Relaxed structures from a DFT study of Cl on Se's site beside Cl on Se's site in the same plane in free-standing monolayer 2H-WSe2

They can include metastable forms and reference structures, such as a clean host or a free molecule. Learned potentials proposed many of the starting structures, and made any amorphous part.

A slab (Cl2Se70W36, charge +1, net moment 1 μB), relaxed in HSE06:
108
Lattice="19.7233 0 0 -9.8616 17.0809 0 0 0 19" pbc="T T F"
Se -0.014 1.935 7.85
Se 3.291 1.917 7.827
Se 6.574 1.903 7.846
Se 9.856 1.897 7.847
Se 16.383 1.867 7.775
Se -1.619 4.714 7.85
Se 11.507 4.746 7.849
Se 14.796 4.744 7.843
Se 1.689 4.77 7.819
Se -3.29 7.567 7.838
Se 0.018 7.585 7.827
Se -4.933 10.431 7.848
Se -1.644 10.425 7.848
Se 1.648 10.435 7.846
Se -6.582 13.287 7.849
Se -3.293 13.281 7.844
Se -0.005 13.28 7.845
Se 3.284 13.281 7.847
Se 6.577 13.286 7.849
Se -8.241 16.141 7.838
Se -4.943 16.138 7.848
Se -1.651 16.13 7.845
Se 1.636 16.127 7.844
Se 8.22 16.134 7.844
Se 13.136 1.895 7.851
Se 8.226 4.748 7.851
Se 4.949 4.754 7.85
Se 3.304 7.602 7.85
Se 6.586 7.598 7.851
Se 9.867 7.594 7.853
Se 13.152 7.586 7.854
Se 4.939 10.443 7.851
Se 8.223 10.441 7.853
Se 11.506 10.438 7.851
Se 9.859 13.29 7.854
Se 4.922 16.121 7.851
W 3.262 0.019 9.5
W 6.568 0.005 9.506
W 16.428 0.017 9.508
W 19.712 0.008 9.492
W 4.929 2.848 9.51
W 8.217 2.848 9.511
W 11.497 2.848 9.51
W 14.804 2.831 9.508
W 17.926 2.757 9.461
W 1.689 2.904 9.479
W 0.072 5.703 9.479
W 3.304 5.703 9.513
W 6.587 5.701 9.514
W 9.87 5.696 9.514
W 13.154 5.684 9.515
W 16.437 5.68 9.492
W -4.921 8.529 9.512
W -1.639 8.509 9.5
W 1.644 8.538 9.51
W 4.944 8.547 9.514
W 8.225 8.544 9.516
W 11.51 8.542 9.515
W -3.29 11.381 9.506
W 0.002 11.379 9.506
W 3.288 11.385 9.511
W 6.58 11.393 9.514
W 9.865 11.39 9.515
W 13.147 11.386 9.511
W -8.223 14.247 9.512
W -4.937 14.235 9.506
W -1.651 14.23 9.506
W 1.638 14.231 9.508
W 4.928 14.226 9.511
W 8.213 14.243 9.515
W -0.005 17.078 9.508
W 3.278 17.075 9.509
Cl -0.019 1.937 11.03
Cl -1.62 4.708 11.029
Se 3.278 1.909 11.169
Se 6.572 1.899 11.172
Se 9.856 1.894 11.172
Se 13.14 1.895 11.166
Se 16.387 1.869 11.225
Se 4.947 4.748 11.173
Se 8.226 4.745 11.176
Se 11.508 4.741 11.177
Se 14.805 4.735 11.168
Se 1.67 4.759 11.176
Se -3.277 7.568 11.167
Se 0.005 7.577 11.169
Se 3.299 7.604 11.173
Se 6.583 7.596 11.179
Se 9.868 7.593 11.178
Se 13.155 7.587 11.174
Se -4.928 10.433 11.171
Se -1.644 10.419 11.16
Se 1.643 10.436 11.172
Se 4.935 10.444 11.176
Se 8.223 10.443 11.178
Se 11.509 10.44 11.178
Se -6.577 13.289 11.171
Se -3.293 13.282 11.168
Se -0.007 13.278 11.168
Se 3.281 13.282 11.172
Se 6.573 13.289 11.178
Se 9.861 13.292 11.174
Se -4.947 16.141 11.16
Se -1.653 16.129 11.168
Se 1.635 16.127 11.172
Se 4.924 16.125 11.166
Se 8.216 16.146 11.168
Se -8.233 16.152 11.166

A slab (Cl2Se70W36, charge +1, net moment 1 μB), relaxed in HSE06:
108
Lattice="19.7233 0 0 -9.8616 17.0809 0 0 0 19" pbc="T T F"
Se 0.039 1.862 7.773
Se 3.29 1.915 7.843
Se 13.146 1.91 7.844
Se 16.406 1.887 7.775
Se -0.002 13.282 7.85
Se 3.286 13.279 7.845
Se 6.577 13.274 7.843
Se 9.866 13.273 7.847
Se -8.217 16.113 7.829
Se -4.932 16.133 7.848
Se 1.642 16.134 7.844
Se 4.926 16.122 7.826
Se 8.229 16.112 7.82
Se 6.575 1.904 7.855
Se 9.861 1.904 7.855
Se -1.66 4.743 7.852
Se 8.218 4.748 7.863
Se 1.633 4.759 7.856
Se 4.925 4.75 7.865
Se 11.509 4.753 7.864
Se 14.801 4.772 7.864
Se -3.295 7.578 7.869
Se 0.002 7.573 7.867
Se 3.287 7.585 7.864
Se 6.575 7.589 7.862
Se 9.862 7.59 7.864
Se 13.148 7.592 7.867
Se -4.932 10.433 7.86
Se -1.646 10.429 7.858
Se 1.643 10.432 7.854
Se 4.931 10.431 7.855
Se 8.22 10.431 7.857
Se 11.506 10.432 7.859
Se -6.574 13.278 7.852
Se -3.288 13.282 7.852
Se -1.645 16.134 7.85
W 18.087 2.779 9.363
W 3.271 0.006 9.499
W 6.571 0.003 9.513
W 9.863 0.002 9.511
W 13.158 0.003 9.498
W 16.446 -0.002 9.469
W 4.927 2.847 9.52
W 8.217 2.848 9.521
W 11.508 2.849 9.517
W 1.633 2.85 9.486
W 14.801 2.861 9.499
W -3.279 5.697 9.54
W -0.017 5.683 9.532
W 3.277 5.69 9.532
W 6.572 5.694 9.527
W 9.862 5.695 9.527
W 13.153 5.698 9.533
W -4.933 8.541 9.53
W -1.645 8.529 9.525
W 1.645 8.539 9.524
W 4.93 8.537 9.524
W 8.218 8.539 9.525
W 11.505 8.54 9.528
W -3.288 11.385 9.518
W 0 11.384 9.515
W 3.288 11.386 9.513
W 6.576 11.384 9.514
W 9.862 11.384 9.518
W 13.147 11.386 9.52
W -4.934 14.235 9.512
W -1.645 14.234 9.512
W 1.646 14.235 9.507
W 4.935 14.234 9.5
W 8.222 14.23 9.502
W 11.504 14.233 9.511
W -9.854 17.072 9.47
Cl -0.012 1.906 11.029
Se 16.482 1.916 11.113
Se 8.22 16.141 11.142
Se 3.269 1.899 11.163
Se 6.573 1.895 11.181
Se 9.865 1.895 11.179
Se 13.164 1.897 11.164
Se 1.628 4.726 11.179
Se 4.929 4.741 11.188
Se 8.217 4.743 11.187
Se 11.505 4.74 11.187
Se 14.796 4.734 11.187
Cl -1.636 4.909 11.227
Se -3.292 7.602 11.193
Se 0.007 7.596 11.184
Se 3.287 7.592 11.189
Se 6.574 7.592 11.189
Se 9.86 7.592 11.19
Se 13.147 7.595 11.195
Se -4.932 10.445 11.185
Se -1.642 10.438 11.18
Se 1.645 10.444 11.179
Se 4.931 10.442 11.179
Se 8.216 10.44 11.182
Se 11.504 10.441 11.186
Se -6.576 13.288 11.177
Se -3.288 13.289 11.175
Se 0.002 13.288 11.172
Se 3.292 13.291 11.168
Se 6.575 13.289 11.168
Se 9.859 13.286 11.175
Se -8.23 16.14 11.162
Se -4.943 16.138 11.167
Se -1.644 16.133 11.173
Se 1.654 16.135 11.166
Se 4.949 16.142 11.152

A slab (Cl2Se70W36), relaxed in HSE06:
108
Lattice="19.7233 0 0 -9.8616 17.0809 0 0 0 19" pbc="T T F"
Se 0.013 1.828 7.639
Se 6.576 1.898 7.848
Se 13.157 1.907 7.846
Se 14.763 4.77 7.845
Se 0.002 7.549 7.845
Se -3.299 7.574 7.843
Se -4.937 16.138 7.849
Se 4.948 16.145 7.843
Se 3.248 1.935 7.885
Se 9.864 1.901 7.856
Se 16.494 1.952 7.887
Se -1.676 4.675 7.874
Se 1.646 4.704 7.856
Se 8.219 4.746 7.863
Se 4.941 4.751 7.85
Se 11.497 4.75 7.864
Se 3.283 7.572 7.859
Se 6.575 7.594 7.864
Se 9.858 7.597 7.865
Se 13.139 7.601 7.866
Se -4.935 10.432 7.862
Se -1.645 10.419 7.86
Se 1.645 10.423 7.857
Se 4.933 10.434 7.859
Se 8.218 10.441 7.865
Se 11.502 10.443 7.866
Se -6.577 13.287 7.863
Se -3.289 13.282 7.857
Se 0.003 13.279 7.852
Se 3.295 13.285 7.856
Se 6.585 13.293 7.863
Se 9.864 13.284 7.856
Se -8.242 16.138 7.875
Se -1.643 16.132 7.857
Se 1.652 16.135 7.856
Se 8.249 16.149 7.864
W 3.282 0.003 9.511
W 6.567 0.002 9.514
W 9.866 0.003 9.514
W 13.169 0.009 9.511
W 16.452 0.01 9.504
W 0.005 0.121 9.513
W -1.38 2.735 9.463
W 1.451 2.775 9.48
W 8.217 2.841 9.52
W 11.511 2.843 9.519
W 4.955 2.87 9.514
W 14.769 2.902 9.509
W -0.014 5.664 9.498
W 3.309 5.675 9.521
W 6.573 5.694 9.523
W 9.857 5.698 9.526
W 13.138 5.703 9.527
W 16.382 5.704 9.507
W -4.923 8.535 9.526
W -1.643 8.502 9.512
W 1.633 8.517 9.518
W 4.923 8.535 9.522
W 8.216 8.544 9.527
W 11.498 8.548 9.529
W -6.573 11.388 9.525
W -3.289 11.38 9.517
W 0.002 11.378 9.513
W 3.289 11.382 9.516
W 6.573 11.391 9.523
W 9.86 11.395 9.528
W -4.932 14.243 9.518
W -1.64 14.229 9.514
W 1.647 14.232 9.512
W 8.239 14.234 9.525
W 11.495 14.221 9.527
W 4.938 14.25 9.514
Se 3.233 1.929 11.128
Se 16.514 1.949 11.108
Cl -1.646 4.714 11.083
Se 6.571 1.894 11.185
Se 9.865 1.896 11.18
Se 13.165 1.902 11.18
Se 1.621 4.697 11.165
Se 4.939 4.743 11.191
Se 8.216 4.741 11.183
Se 11.496 4.742 11.184
Se 14.772 4.758 11.193
Se -3.282 7.578 11.191
Se -0.005 7.55 11.173
Se 3.277 7.573 11.182
Se 6.57 7.592 11.185
Se 9.857 7.594 11.19
Se 13.143 7.601 11.188
Se -4.928 10.436 11.184
Se -1.64 10.416 11.167
Se 1.642 10.426 11.173
Se 4.927 10.436 11.182
Se 8.214 10.443 11.187
Se 11.504 10.445 11.189
Se -6.57 13.29 11.184
Se -3.285 13.284 11.175
Se 0.004 13.279 11.174
Se 3.293 13.289 11.173
Se 6.577 13.297 11.178
Se 9.862 13.287 11.198
Se -8.226 16.148 11.162
Se -4.939 16.143 11.18
Se -1.643 16.131 11.171
Se 1.655 16.135 11.169
Se 4.951 16.152 11.175
Se 8.23 16.159 11.166
Cl 0.02 1.83 11.361

A slab (Cl2Se70W36, net moment 2 μB), relaxed in HSE06:
108
Lattice="19.7233 0 0 -9.8616 17.0809 0 0 0 19" pbc="T T F"
Se 16.296 1.816 7.736
Se 0.018 1.928 7.911
Se 3.293 1.919 7.918
Se 6.572 1.902 7.923
Se 9.843 1.895 7.911
Se 13.1 1.889 7.886
Se -1.608 4.747 7.91
Se 1.682 4.767 7.922
Se 4.946 4.755 7.933
Se 8.224 4.75 7.926
Se 11.507 4.751 7.916
Se 14.803 4.759 7.905
Se -3.286 7.569 7.923
Se 0.022 7.586 7.917
Se 3.304 7.599 7.934
Se 6.586 7.598 7.93
Se 9.87 7.597 7.929
Se 13.156 7.593 7.927
Se -4.931 10.432 7.928
Se -1.645 10.423 7.927
Se 1.646 10.434 7.923
Se 4.939 10.441 7.926
Se 8.227 10.442 7.929
Se 11.509 10.44 7.93
Se -6.58 13.288 7.928
Se -3.296 13.28 7.923
Se -0.012 13.274 7.917
Se 3.276 13.27 7.912
Se 6.581 13.283 7.916
Se 9.866 13.29 7.928
Se -8.237 16.144 7.924
Se -4.944 16.137 7.927
Se -1.659 16.127 7.917
Se 1.62 16.118 7.902
Se 4.899 16.093 7.886
Se 8.236 16.133 7.905
W 17.857 2.72 9.355
W 14.774 2.819 9.523
W 6.542 17.078 9.523
W -0.003 0.029 9.57
W 3.27 0.017 9.585
W 6.568 0.003 9.583
W 4.937 2.849 9.591
W 8.217 2.847 9.583
W 11.489 2.844 9.568
W 1.695 2.896 9.582
W -3.263 5.677 9.57
W 0.068 5.714 9.581
W 3.307 5.705 9.601
W 6.589 5.701 9.592
W 9.871 5.696 9.586
W 13.158 5.687 9.579
W -4.922 8.533 9.59
W -1.637 8.516 9.585
W 1.648 8.545 9.591
W 4.945 8.549 9.593
W 8.227 8.545 9.592
W 11.513 8.542 9.591
W -6.573 11.388 9.591
W -3.289 11.382 9.586
W 0 11.38 9.583
W 3.287 11.386 9.584
W 6.581 11.394 9.586
W 9.867 11.393 9.592
W -8.22 14.246 9.591
W -4.936 14.235 9.586
W -1.652 14.229 9.58
W 1.634 14.227 9.573
W 4.921 14.221 9.568
W 8.217 14.245 9.58
W -0.011 17.076 9.572
W 3.269 17.07 9.551
Cl 0.083 1.911 11.192
Se 6.58 1.897 11.248
Se 9.86 1.891 11.238
Se 13.144 1.89 11.208
Se 16.411 1.883 11.204
Se 8.231 4.744 11.249
Se 11.515 4.735 11.239
Se 14.811 4.707 11.213
Cl -1.59 4.809 11.191
Se -3.279 7.564 11.243
Se 13.158 7.58 11.248
Se -1.643 10.424 11.241
Se 1.645 10.443 11.249
Se 4.937 10.45 11.249
Se -3.29 13.283 11.246
Se -0.005 13.282 11.24
Se 3.28 13.287 11.238
Se 6.571 13.298 11.24
Se 9.856 13.298 11.249
Se -4.942 16.139 11.242
Se -1.649 16.129 11.24
Se 1.639 16.129 11.228
Se 4.922 16.132 11.208
Se -8.237 16.153 11.243
Se 8.195 16.166 11.214
Se 3.298 1.907 11.255
Se 4.953 4.749 11.256
Se 1.673 4.762 11.264
Se 0.013 7.596 11.255
Se 3.302 7.608 11.256
Se 6.587 7.598 11.255
Se 9.871 7.591 11.252
Se -4.927 10.434 11.25
Se 8.223 10.446 11.252
Se 11.51 10.441 11.253
Se -6.576 13.291 11.25

A slab (Cl2Se70W36, charge -1, net moment 1 μB), relaxed in r2SCAN+rVV10:
108
Lattice="19.7951 0 0 -9.8975 17.143 0 0 0 19" pbc="T T F"
Se 0 1.855 7.492
Se -8.224 16.162 7.624
Se 8.222 16.163 7.617
Se 6.59 1.908 7.72
Se 9.899 1.907 7.731
Se 13.211 1.913 7.722
Se 4.958 4.767 7.729
Se 8.25 4.757 7.737
Se 11.547 4.76 7.739
Se 14.836 4.778 7.73
Se -3.299 7.596 7.721
Se 0.003 7.56 7.738
Se 3.289 7.608 7.725
Se 6.596 7.615 7.732
Se 9.897 7.614 7.729
Se 13.197 7.616 7.736
Se -4.945 10.463 7.722
Se -1.647 10.45 7.731
Se 1.645 10.455 7.728
Se 4.943 10.465 7.718
Se 8.244 10.467 7.711
Se 11.55 10.468 7.713
Se -6.587 13.321 7.694
Se -3.296 13.328 7.713
Se -0.001 13.325 7.717
Se 3.294 13.329 7.711
Se 6.588 13.322 7.691
Se 9.898 13.317 7.677
Se -4.953 16.207 7.701
Se -1.652 16.193 7.724
Se 1.651 16.193 7.722
Se 4.949 16.204 7.694
Se 3.226 1.976 7.778
Se 16.567 1.965 7.763
Se -1.663 4.662 7.813
Se 1.648 4.703 7.791
W -0.006 0.021 9.191
W 3.267 -0.001 9.344
W 8.253 14.287 9.331
W 11.542 14.285 9.333
W 6.628 17.134 9.336
W 6.585 0.004 9.382
W 9.898 -0.001 9.388
W 13.211 0.003 9.378
W -1.356 2.696 9.403
W 1.389 2.757 9.42
W 8.243 2.845 9.397
W 11.555 2.847 9.396
W 4.975 2.882 9.399
W 14.83 2.897 9.395
W -0.008 5.692 9.42
W 3.342 5.727 9.406
W 6.6 5.713 9.399
W 9.898 5.715 9.399
W 13.195 5.716 9.406
W 16.446 5.734 9.402
W -1.648 8.536 9.397
W -4.937 8.566 9.397
W 1.642 8.551 9.401
W 4.938 8.569 9.392
W 8.249 8.575 9.388
W 11.544 8.576 9.391
W -6.599 11.431 9.374
W -3.302 11.424 9.382
W 0 11.421 9.386
W 3.299 11.425 9.381
W 6.597 11.432 9.372
W 9.897 11.431 9.364
W -4.954 14.293 9.364
W -1.65 14.28 9.38
W 1.65 14.281 9.379
W 4.954 14.293 9.361
Se 3.226 1.917 11.006
Se 16.571 1.918 10.992
Cl -1.681 4.79 11.007
Se -4.954 10.485 11.047
Se -1.651 10.465 11.045
Se 1.651 10.474 11.049
Se 4.952 10.484 11.045
Se 8.249 10.491 11.039
Se 11.542 10.492 11.041
Se -3.311 13.338 11.038
Se 0 13.331 11.046
Se 3.311 13.34 11.036
Se -6.615 13.355 11.023
Se 6.614 13.355 11.02
Se 9.896 13.352 11.007
Se -8.319 16.243 10.963
Se -4.989 16.203 11.026
Se -1.659 16.186 11.044
Se 1.661 16.187 11.043
Se 4.988 16.201 11.022
Se 8.309 16.239 10.967
Se 6.59 1.891 11.068
Se 9.899 1.897 11.058
Se 13.213 1.895 11.06
Se 1.671 4.74 11.056
Se 4.963 4.762 11.075
Se 8.25 4.756 11.061
Se 11.541 4.755 11.063
Se 14.832 4.765 11.079
Se -3.299 7.621 11.08
Se -0.001 7.597 11.075
Se 3.299 7.621 11.074
Se 6.599 7.626 11.055
Se 9.895 7.626 11.058
Se 13.191 7.63 11.061
Cl -0.044 2.214 11.508

A slab (Cl2Se70W36, charge -1, net moment 1 μB), relaxed in r2SCAN+rVV10:
108
Lattice="19.7951 0 0 -9.8975 17.143 0 0 0 19" pbc="T T F"
Se -1.69 4.788 7.492
Se 14.811 4.754 7.615
Se -3.31 7.653 7.624
Se 3.251 1.937 7.737
Se 6.579 1.912 7.725
Se 9.892 1.904 7.708
Se 13.21 1.899 7.692
Se 4.935 4.759 7.723
Se 8.237 4.763 7.715
Se 11.534 4.759 7.688
Se 3.31 7.625 7.727
Se 6.596 7.62 7.728
Se 9.89 7.621 7.707
Se 13.185 7.628 7.675
Se -4.952 10.492 7.691
Se -1.636 10.464 7.699
Se 1.65 10.468 7.717
Se 4.948 10.482 7.734
Se 8.245 10.48 7.725
Se 11.543 10.484 7.71
Se -6.607 13.344 7.72
Se -3.301 13.339 7.71
Se 0.002 13.331 7.721
Se 3.303 13.335 7.728
Se 6.599 13.336 7.737
Se 9.897 13.336 7.734
Se -8.266 16.204 7.721
Se -4.969 16.206 7.729
Se -1.656 16.194 7.715
Se 1.654 16.191 7.719
Se 4.966 16.201 7.72
Se 8.258 16.176 7.731
Se -0.093 1.945 7.815
Se 16.585 1.937 7.762
Se 1.601 4.789 7.789
Se 0.027 7.521 7.776
W -3.284 5.695 9.191
W 14.854 2.889 9.334
W 13.202 5.719 9.329
W -1.664 8.544 9.343
W 14.844 8.569 9.331
W 3.271 0.02 9.397
W 6.594 0.004 9.383
W 9.895 0.003 9.376
W 13.208 0.012 9.376
W 1.63 2.863 9.421
W 4.929 2.861 9.399
W 8.246 2.86 9.378
W 11.557 2.858 9.358
W -1.644 3.196 9.404
W -0.211 5.54 9.419
W 3.333 5.745 9.404
W 6.592 5.707 9.388
W 9.901 5.712 9.368
W 1.686 8.583 9.397
W 4.95 8.574 9.395
W 8.253 8.572 9.384
W 11.55 8.57 9.361
W -6.594 11.428 9.372
W -3.294 11.421 9.362
W -0.002 11.416 9.38
W 3.288 11.431 9.393
W 6.601 11.429 9.396
W 9.902 11.425 9.388
W -8.245 14.3 9.396
W -4.953 14.286 9.38
W -1.653 14.288 9.377
W 1.651 14.288 9.385
W 4.945 14.299 9.394
W 8.25 14.284 9.404
W 6.626 17.11 9.395
W 9.892 17.091 9.403
Cl 0.009 1.865 11.007
Se 6.599 1.907 11.047
Se 9.91 1.913 11.033
Se 13.226 1.934 11.02
Se 16.545 1.965 10.992
Se 8.258 4.763 11.041
Se 11.575 4.766 11.017
Se 14.918 4.791 10.968
Se -3.289 7.531 10.96
Se -0.023 7.551 11.005
Se 9.912 7.614 11.036
Se 13.213 7.61 11.005
Se -1.657 10.436 11.024
Se -4.936 10.452 11.021
Se 11.56 10.465 11.038
Se -6.592 13.325 11.045
Se -3.299 13.321 11.035
Se -0.007 13.328 11.041
Se -4.957 16.195 11.043
Se -1.65 16.192 11.043
Se 1.654 16.203 11.04
Se 3.282 1.916 11.075
Se 1.645 4.792 11.057
Se 4.953 4.761 11.071
Se 3.309 7.632 11.072
Se 6.607 7.618 11.052
Se 1.636 10.477 11.065
Se 4.946 10.482 11.057
Se 8.254 10.472 11.054
Se 3.295 13.34 11.055
Se 6.591 13.332 11.06
Se 9.906 13.324 11.059
Se -8.244 16.19 11.08
Se 4.949 16.211 11.059
Se 8.245 16.178 11.078
Cl -1.401 4.572 11.508

A slab (Cl2Se70W36, charge -1, net moment 1 μB), relaxed in r2SCAN+rVV10:
108
Lattice="19.7951 0 0 -9.8975 17.143 0 0 0 19" pbc="T T F"
Se -1.67 4.73 7.499
Se 0.002 1.881 7.642
Se 3.284 1.937 7.71
Se 6.595 1.911 7.734
Se 9.901 1.911 7.734
Se 13.206 1.927 7.712
Se 16.496 1.903 7.652
Se 4.94 4.763 7.728
Se 8.247 4.764 7.742
Se 11.553 4.765 7.728
Se 3.31 7.618 7.74
Se 6.602 7.613 7.747
Se 9.896 7.614 7.747
Se 13.188 7.623 7.74
Se -1.648 10.438 7.741
Se -4.941 10.464 7.735
Se 1.643 10.465 7.729
Se 4.949 10.472 7.743
Se 8.25 10.47 7.741
Se 11.549 10.471 7.744
Se -6.598 13.324 7.734
Se -3.298 13.322 7.737
Se -0.002 13.322 7.736
Se 3.3 13.327 7.73
Se 6.601 13.327 7.727
Se 9.903 13.324 7.729
Se -8.25 16.179 7.703
Se -4.953 16.194 7.725
Se -1.65 16.19 7.727
Se 1.652 16.194 7.723
Se 4.95 16.189 7.706
Se 8.26 16.171 7.692
Se 1.583 4.818 7.78
Se 14.909 4.825 7.781
Se 0.009 7.537 7.8
Se -3.308 7.556 7.788
W -1.628 2.933 9.212
W 16.522 0.001 9.344
W 1.604 2.849 9.346
W 9.897 17.139 9.342
W 3.278 0.017 9.373
W 6.595 0.002 9.39
W 9.899 0.001 9.39
W 13.209 0.015 9.375
W 4.936 2.863 9.396
W 8.247 2.857 9.399
W 11.561 2.863 9.393
W 14.876 2.865 9.361
W -3.066 5.618 9.427
W -0.269 5.573 9.427
W 3.329 5.731 9.41
W 6.591 5.701 9.408
W 9.904 5.703 9.407
W 13.169 5.736 9.408
W -1.653 8.549 9.419
W 1.692 8.583 9.409
W 4.953 8.566 9.409
W 8.249 8.569 9.41
W 11.545 8.568 9.411
W 14.81 8.579 9.413
W -6.588 11.424 9.404
W -3.294 11.414 9.404
W -0.002 11.412 9.402
W 3.288 11.426 9.4
W 6.603 11.431 9.401
W 9.898 11.429 9.403
W -8.249 14.293 9.392
W -4.953 14.288 9.392
W -1.65 14.287 9.394
W 1.654 14.289 9.39
W 4.954 14.295 9.384
W 8.254 14.288 9.385
Cl -0.045 1.938 10.914
Se 3.252 1.923 11.033
Se 13.236 1.919 11.04
Se 16.581 1.963 10.969
Se 1.579 4.766 11.019
Se 14.904 4.778 11.026
Se -8.263 16.216 11.041
Se -4.967 16.205 11.045
Se 1.665 16.201 11.046
Se 4.974 16.22 11.032
Se 8.253 16.21 11.027
Se 6.59 1.902 11.058
Se 9.908 1.903 11.056
Se 4.942 4.75 11.082
Se 8.248 4.755 11.069
Se 11.554 4.751 11.078
Se -3.309 7.59 11.067
Se 0.013 7.573 11.051
Se 3.308 7.618 11.08
Se 6.601 7.612 11.072
Se 9.896 7.612 11.073
Se 13.188 7.619 11.083
Se -4.942 10.476 11.079
Se -1.647 10.454 11.075
Se 1.645 10.476 11.079
Se 4.949 10.481 11.064
Se 8.248 10.479 11.069
Se 11.548 10.48 11.069
Se -6.6 13.339 11.058
Se -3.299 13.333 11.056
Se 0.002 13.333 11.054
Se 3.305 13.343 11.053
Se 6.6 13.346 11.053
Se 9.898 13.342 11.059
Se -1.65 16.193 11.055
Cl -1.643 4.933 11.501

A slab (Cl2Se70W36, charge -1, net moment 3 μB), relaxed in r2SCAN+rVV10:
108
Lattice="19.7951 0 0 -9.8975 17.143 0 0 0 19" pbc="T T F"
Se -1.684 4.793 7.651
Se 11.537 4.76 7.749
Se 14.821 4.757 7.707
Se 13.188 7.625 7.744
Se -3.314 7.666 7.691
Se -0.063 1.928 7.839
Se 3.275 1.915 7.773
Se 6.588 1.906 7.774
Se 9.895 1.902 7.765
Se 13.209 1.904 7.76
Se 16.542 1.905 7.779
Se 1.638 4.775 7.784
Se 4.938 4.757 7.776
Se 8.24 4.761 7.771
Se 0.018 7.552 7.809
Se 3.298 7.614 7.783
Se 6.592 7.617 7.777
Se 9.889 7.619 7.766
Se -4.953 10.492 7.752
Se -1.639 10.472 7.76
Se 1.648 10.472 7.768
Se 4.946 10.475 7.783
Se 8.244 10.475 7.777
Se 11.544 10.48 7.766
Se -6.604 13.339 7.776
Se -3.298 13.336 7.764
Se 0.003 13.334 7.774
Se 3.303 13.331 7.781
Se 6.602 13.332 7.786
Se 9.898 13.33 7.781
Se -8.253 16.186 7.757
Se -4.958 16.196 7.778
Se -1.65 16.191 7.769
Se 1.656 16.191 7.773
Se 4.958 16.192 7.772
Se 8.256 16.181 7.781
W -3.296 5.757 9.297
W 3.274 -0.001 9.44
W 6.599 -0.001 9.435
W 9.898 -0.001 9.432
W 13.206 0.005 9.433
W 1.658 2.887 9.433
W 4.935 2.852 9.443
W 8.247 2.856 9.432
W 11.55 2.862 9.42
W 14.871 2.866 9.408
W -1.708 3.051 9.432
W -0.082 5.587 9.448
W 6.591 5.71 9.439
W 9.902 5.711 9.427
W 13.195 5.715 9.398
W -4.948 8.578 9.401
W -1.668 8.552 9.407
W 1.663 8.584 9.444
W 4.948 8.569 9.445
W 8.246 8.568 9.437
W 11.547 8.571 9.422
W -6.596 11.427 9.429
W -3.297 11.425 9.422
W 0.003 11.423 9.434
W 3.289 11.423 9.444
W 6.598 11.424 9.445
W 9.899 11.422 9.44
W -8.249 14.297 9.445
W -4.944 14.284 9.434
W -1.652 14.287 9.433
W 1.652 14.287 9.438
W 4.948 14.294 9.444
W 8.256 14.28 9.45
W 6.61 17.122 9.444
W 9.922 17.086 9.435
W 3.306 5.715 9.45
Cl -0.011 1.871 11.048
Se 14.901 4.791 11.035
Se 3.281 1.909 11.107
Se 6.598 1.902 11.099
Se 9.906 1.908 11.091
Se 13.217 1.926 11.079
Se 16.514 1.926 11.085
Se 1.66 4.757 11.123
Se 4.95 4.753 11.111
Se 8.253 4.761 11.094
Se 11.566 4.765 11.083
Se -3.295 7.58 11.055
Se -0.017 7.567 11.061
Se 3.297 7.619 11.112
Se 6.599 7.614 11.105
Se 9.904 7.614 11.092
Se 13.207 7.612 11.068
Se -4.942 10.464 11.085
Se -1.653 10.45 11.081
Se 1.638 10.477 11.115
Se 4.945 10.476 11.108
Se 8.25 10.47 11.105
Se 11.555 10.467 11.095
Se -6.593 13.328 11.096
Se -3.297 13.324 11.095
Se -0.004 13.331 11.097
Se 3.297 13.334 11.104
Se 6.597 13.331 11.108
Se 9.904 13.323 11.109
Se -8.24 16.184 11.13
Se -4.954 16.193 11.094
Se -1.648 16.191 11.098
Se 1.654 16.198 11.097
Se 4.948 16.199 11.109
Se 8.254 16.185 11.11
Cl -1.483 4.648 11.349
